Relaxed point defects in TaC2Sc2 (P-3m1)

Each is one defect in a periodic cell, named by the atoms that it adds and removes. Nearby atoms may have rearranged, and its site needn't be the most stable one. Unless it was free, the lattice is the bulk crystal's, which may come from another functional.

One interstitial H atom (C14HSc14Ta7), relaxed in r2SCAN with the lattice free:
36
Lattice="0 0 -7.989 -6.4509 -5.5866 0 -1.6127 8.3799 0" pbc="T T T"
C -6.449 -3.727 -6.714
C -4.836 -0.931 -6.723
C -1.608 -0.93 -6.714
C -6.451 1.864 -6.714
C -3.224 1.864 -6.722
C -4.834 4.655 -6.722
C -1.612 4.654 -6.722
Sc -6.448 -1.857 -5.481
Sc -3.229 -1.864 -5.481
Sc -4.832 0.928 -5.481
Sc -1.621 0.937 -5.488
Sc -6.438 3.731 -5.488
Sc -3.223 3.724 -5.477
Sc -1.611 6.505 -5.488
H -8.062 2.793 -4
Sc -6.449 -3.712 -2.512
Sc -4.836 -0.931 -2.523
Sc -1.621 -0.937 -2.512
Sc -6.438 1.856 -2.512
Sc -3.228 1.866 -2.519
Sc -4.831 4.658 -2.519
Sc -1.611 4.65 -2.519
C -6.447 -1.861 -1.278
C -3.225 -1.862 -1.278
C -4.835 0.929 -1.278
C -1.608 0.929 -1.286
C -6.452 3.723 -1.286
C -3.223 3.724 -1.277
C -1.61 6.521 -1.286
Ta -4.836 -2.792 -0.007
Ta -6.447 -0.001 -0.007
Ta -3.225 -0.001 -0.007
Ta -8.062 2.793 -0.005
Ta -4.835 2.794 -0.004
Ta -1.612 2.794 -0.004
Ta -3.223 5.585 -0.004
